Relaxed structures: Imma SiB3(010) on I-42d CuGaSe2(101)

2 cells of SiB3(010) on 3 of CuGaSe2(101), with [101] along [1-3-1]; the film is strained by +0.5% and −0.2% in the plane and +0.0% along its normal. The learned potential PET-MAD placed the film on the substrate, for up to three pairs of terminations. DFT then relaxed up to 6 Å on each side of the interface, with the rest of the substrate held and the rest of the film rigid, and the same atoms of each slab alone.

The interface (B192Cu30Ga30Se60Si64), relaxed in r2SCAN+rVV10:
376
Lattice="8.3915 6.1885 0 -8.3915 6.1885 0 0 0 64" pbc="T T F"
Se -1.78 1.667 7.069
Se -4.577 7.855 7.069
Se 1.018 7.855 7.069
Cu -0.081 0.382 7.759
Cu -2.878 6.571 7.759
Cu 2.717 6.571 7.759
Cu -0.322 2.949 8.354
Cu -3.119 9.137 8.354
Cu 2.475 9.137 8.354
Se -6.889 5.226 8.652
Se -1.294 5.226 8.652
Se 4.3 5.226 8.652
Ga -5.51 7.199 9.16
Ga 0.085 7.199 9.16
Ga 5.679 7.199 9.16
Se 1.42 2.841 9.905
Se -1.377 9.029 9.905
Se 4.217 9.029 9.905
Ga -2.793 4.752 10.502
Ga 2.802 4.752 10.502
Ga 0.004 10.941 10.502
Se -4.199 6.607 11.14
Se 1.395 6.607 11.14
Se 6.989 6.607 11.14
Cu -0.005 2.265 11.744
Cu -2.803 8.454 11.744
Cu 2.792 8.454 11.744
Se -1.377 4.126 12.367
Se 4.217 4.126 12.367
Se 1.42 10.314 12.367
Cu -5.594 5.989 12.991
Cu 0 5.989 12.991
Cu 5.594 5.989 12.991
Se 1.399 1.654 13.596
Se -1.399 7.842 13.596
Se 4.196 7.842 13.596
Ga -2.797 3.527 14.239
Ga 2.797 3.527 14.239
Ga 0 9.715 14.239
Se -4.217 5.39 14.863
Se 1.377 5.39 14.863
Se 6.971 5.39 14.863
Ga 0 1.065 15.486
Ga -2.797 7.253 15.486
Ga 2.797 7.253 15.486
Se -1.399 2.938 16.129
Se -4.196 9.126 16.129
Se 1.399 9.126 16.129
Cu -5.594 4.791 16.734
Cu 0 4.791 16.734
Cu 5.594 4.791 16.734
Se -6.971 6.654 17.358
Se -1.377 6.654 17.358
Se 4.217 6.654 17.358
Cu -2.797 2.329 17.981
Cu 2.797 2.329 17.981
Cu 0 8.518 17.981
Se -4.196 4.183 18.586
Se 1.399 4.183 18.586
Se -1.399 10.371 18.586
Ga -2.797 6.055 19.229
Ga 2.797 6.055 19.229
Ga 0 12.244 19.229
Se -1.42 1.73 19.853
Se -4.217 7.919 19.853
Se 1.377 7.919 19.853
Ga 0 3.593 20.477
Ga -2.797 9.782 20.477
Ga 2.797 9.782 20.477
Se -6.993 5.466 21.119
Se -1.399 5.466 21.119
Se 4.196 5.466 21.119
Cu -5.594 7.32 21.724
Cu 0 7.32 21.724
Cu 5.594 7.32 21.724
Se 1.42 2.994 22.348
Se -1.377 9.183 22.348
Se 4.217 9.183 22.348
Cu -2.797 4.858 22.972
Cu 2.797 4.858 22.972
Cu 0 11.046 22.972
Se -4.196 6.711 23.576
Se 1.399 6.711 23.576
Se 6.993 6.711 23.576
Ga 0 2.396 24.219
Ga -2.797 8.584 24.219
Ga 2.797 8.584 24.219
Se -1.42 4.259 24.843
Se 4.174 4.259 24.843
Se 1.377 10.447 24.843
Ga -5.594 6.122 25.467
Ga 0 6.122 25.467
Ga 5.594 6.122 25.467
Se 1.414 1.835 26.091
Se -1.386 7.923 26.161
Se 4.128 7.939 26.161
Cu -2.834 3.588 26.671
Cu 2.779 3.691 26.73
Cu 0.044 9.794 26.737
Se -4.14 5.492 27.282
Se 7.121 5.602 27.253
Se 1.298 5.493 27.385
Cu -0.021 1.34 27.935
Cu 2.568 7.506 27.948
Se -3.703 9.149 28.067
Cu -2.508 7.028 28.374
Se -1.553 2.918 28.818
Se 1.124 9.182 28.764
Ga -5.885 4.872 28.88
Ga 5.744 4.927 29.124
Ga -0.428 5.062 29.082
Se 3.691 6.028 29.605
Ga 3.077 2.606 29.742
Se -6.848 6.927 29.657
Se -4.059 4.434 30.46
Se -1.296 6.843 30.591
Se 1.186 3.991 30.844
Se -1.036 11.495 30.99
Ga -0.87 2.775 31.309
Si 3.971 6.519 31.807
Si -4.316 8.59 31.823
Ga -0.279 9.123 31.77
Si -4.43 6.228 31.959
Si 3.9 8.854 31.953
Si 5.95 5.889 32.829
Si 1.824 9.072 32.811
Si 2.111 2.889 32.915
Si -2.375 6.005 32.884
B -1.47 2.798 33.374
B 2.781 6.032 33.408
B -3.214 9.008 33.45
B -3.236 2.86 33.456
B -5.665 5.944 33.461
B -1.465 9.026 33.455
B -7.348 5.949 33.65
B 1.097 5.992 33.651
B -2.277 4.261 33.879
B 1.931 4.551 33.949
B -2.366 10.442 33.944
B -6.595 7.393 33.979
B 1.845 7.449 33.999
B -2.297 7.62 34.021
B 6.072 7.596 33.957
B 1.842 10.694 33.965
B -0.866 1.898 34.837
B -0.83 3.784 34.781
B 4.585 3.817 34.846
B -3.767 3.856 34.831
B 0.407 4.965 34.826
B 3.36 5.03 34.849
B -0.893 10.003 34.844
B 0.354 0.725 34.896
B -5.071 4.986 34.858
B -5.087 6.925 34.871
B 0.376 6.943 34.897
B 3.337 6.954 34.876
B -3.806 8.075 34.875
B -0.871 8.115 34.894
B 4.608 8.102 34.87
B 0.354 11.165 34.869
B -2.282 4.287 35.695
B 1.883 4.557 35.738
B -2.351 10.462 35.737
B -6.563 7.355 35.792
B 1.856 7.359 35.8
B -2.336 7.666 35.803
B 6.074 7.667 35.763
B 1.843 10.728 35.756
B -1.372 2.875 36.238
B -3.235 2.897 36.254
B -7.482 5.946 36.289
B 0.924 5.945 36.273
B -5.63 5.954 36.267
B 2.79 5.964 36.264
B -3.281 9.058 36.271
B -1.415 9.07 36.285
Si 1.858 2.858 36.801
Si -2.312 5.969 36.786
Si 6.049 5.979 36.787
Si 1.849 9.04 36.811
Si -4.278 3.266 37.99
Si -0.39 3.258 37.993
Si 4.114 3.266 37.99
Si -4.605 5.569 37.993
Si -0.096 5.563 37.992
Si 3.786 5.569 37.993
Si -0.39 9.447 37.993
Si -0.096 11.752 37.992
Si 1.855 2.848 39.185
Si -2.343 5.983 39.184
Si 6.048 5.983 39.184
Si 1.855 9.036 39.185
B -3.26 2.886 39.71
B -1.412 2.898 39.714
B -7.468 5.935 39.715
B -5.62 5.947 39.711
B 0.923 5.935 39.715
B 2.772 5.947 39.711
B -3.26 9.075 39.71
B -1.412 9.086 39.714
B -6.551 7.342 40.193
B 1.841 7.342 40.193
B -2.33 7.681 40.19
B 6.061 7.68 40.19
B -2.347 4.29 40.262
B 1.857 4.543 40.26
B -2.347 10.478 40.262
B 1.857 10.732 40.26
B 0.383 0.733 41.109
B -0.872 1.909 41.11
B -3.814 3.827 41.145
B 4.578 3.827 41.145
B -5.068 5.003 41.145
B 3.324 5.003 41.145
B -5.07 6.925 41.1
B 0.383 6.921 41.109
B 3.322 6.925 41.1
B -3.807 8.091 41.101
B -0.872 8.097 41.11
B 4.584 8.091 41.101
B -0.875 3.83 41.154
B 0.389 4.997 41.154
B -0.875 10.019 41.154
B 0.389 11.186 41.154
B -6.544 7.381 41.993
B 1.848 7.381 41.993
B -2.335 7.638 41.993
B 6.056 7.638 41.993
B -2.357 4.246 42.062
B 1.868 4.586 42.062
B -2.357 10.435 42.062
B 1.868 10.774 42.062
B -3.272 2.838 42.539
B -1.425 2.855 42.546
B -7.454 5.978 42.544
B -5.607 5.992 42.541
B 0.938 5.978 42.544
B 2.785 5.992 42.541
B -3.272 9.026 42.539
B -1.426 9.043 42.546
Si 1.851 2.889 43.065
Si -2.338 5.943 43.066
Si 6.054 5.943 43.066
Si 1.851 9.078 43.065
Si -0.082 0.172 44.261
Si -0.409 2.474 44.264
Si -4.586 6.352 44.264
Si -0.082 6.361 44.261
Si 3.805 6.352 44.264
Si -4.292 8.657 44.263
Si -0.409 8.663 44.264
Si 4.1 8.657 44.263
Si 1.852 2.889 45.455
Si -2.341 5.942 45.457
Si 6.05 5.942 45.457
Si 1.852 9.077 45.455
B -3.273 2.841 45.986
B -1.424 2.853 45.982
B -7.456 5.98 45.981
B -5.607 5.992 45.986
B 0.935 5.98 45.981
B 2.784 5.992 45.986
B -3.273 9.03 45.986
B -1.424 9.042 45.982
B -2.355 4.247 46.464
B 1.866 4.586 46.462
B -6.543 7.384 46.533
B 1.849 7.384 46.533
B -2.339 7.637 46.532
B 6.052 7.637 46.532
B -2.355 10.436 46.464
B 1.866 10.775 46.462
B 0.382 0.733 47.417
B -0.872 1.909 47.416
B -3.813 3.827 47.38
B -0.874 3.83 47.371
B 4.578 3.827 47.38
B -5.068 5.003 47.381
B 0.389 4.997 47.372
B 3.324 5.003 47.381
B -5.071 6.925 47.425
B 0.382 6.921 47.417
B 3.321 6.925 47.425
B -3.807 8.091 47.425
B -0.872 8.097 47.416
B 4.585 8.091 47.425
B -0.874 10.019 47.371
B 0.389 11.185 47.372
B -2.348 4.287 48.265
B 1.86 4.544 48.265
B -6.552 7.341 48.334
B 1.839 7.341 48.334
B -2.327 7.68 48.333
B 6.064 7.68 48.333
B -2.348 10.475 48.265
B 1.86 10.732 48.265
B -3.258 2.883 48.815
B -1.411 2.897 48.812
B -7.468 5.932 48.811
B -5.621 5.949 48.817
B 0.923 5.932 48.811
B 2.77 5.949 48.817
B -3.258 9.072 48.815
B -1.411 9.086 48.812
Si 1.858 2.849 49.337
Si -2.345 5.984 49.336
Si 6.046 5.984 49.336
Si 1.858 9.038 49.337
Si -4.278 3.266 50.533
Si -0.39 3.258 50.536
Si 4.114 3.266 50.533
Si -4.605 5.569 50.535
Si -0.096 5.563 50.534
Si 3.786 5.569 50.535
Si -0.39 9.447 50.536
Si -0.096 11.752 50.534
Si 1.859 2.846 51.713
Si -2.346 5.979 51.712
Si 6.046 5.979 51.712
Si 1.86 9.035 51.713
B -3.279 2.897 52.249
B -1.444 2.901 52.245
B -7.44 5.932 52.247
B 0.951 5.932 52.247
B -3.279 9.086 52.249
B -1.444 9.089 52.245
B -5.603 5.925 52.259
B 2.788 5.925 52.259
B -6.519 7.34 52.709
B 1.872 7.34 52.709
B -2.356 7.674 52.706
B 6.036 7.674 52.706
B -2.361 4.298 52.796
B 1.86 4.529 52.801
B -2.361 10.487 52.796
B 1.86 10.718 52.801
B 0.387 0.748 53.604
B -0.873 1.9 53.589
B -5.062 6.927 53.645
B 0.387 6.937 53.604
B 3.329 6.927 53.645
B -3.824 8.098 53.638
B -0.873 8.089 53.589
B 4.567 8.098 53.638
B -3.824 3.814 53.704
B -0.876 3.839 53.67
B 4.567 3.814 53.704
B -5.071 4.985 53.714
B 0.381 5 53.669
B 3.32 4.985 53.714
B -0.876 10.028 53.67
B 0.381 11.189 53.669
B -6.544 7.415 54.508
B 1.848 7.415 54.508
B -2.341 7.596 54.508
B 6.051 7.596 54.508
B -2.335 4.263 54.612
B 1.821 4.564 54.616
B -2.335 10.452 54.612
B 1.821 10.752 54.616
B -3.118 2.82 54.926
B -3.118 9.009 54.926
B -5.737 5.999 54.953
B 2.654 5.999 54.953
B -1.387 2.825 55.09
B -7.471 6.011 55.087
B 0.921 6.011 55.087
B -1.387 9.014 55.09
Si 1.436 2.874 55.577
Si -2.278 5.944 55.619
Si 6.114 5.944 55.619
Si 1.436 9.063 55.577
Si -0.354 0.398 56.581
Si -0.354 6.586 56.581
Si -0.348 2.699 56.972
Si -0.348 8.887 56.972
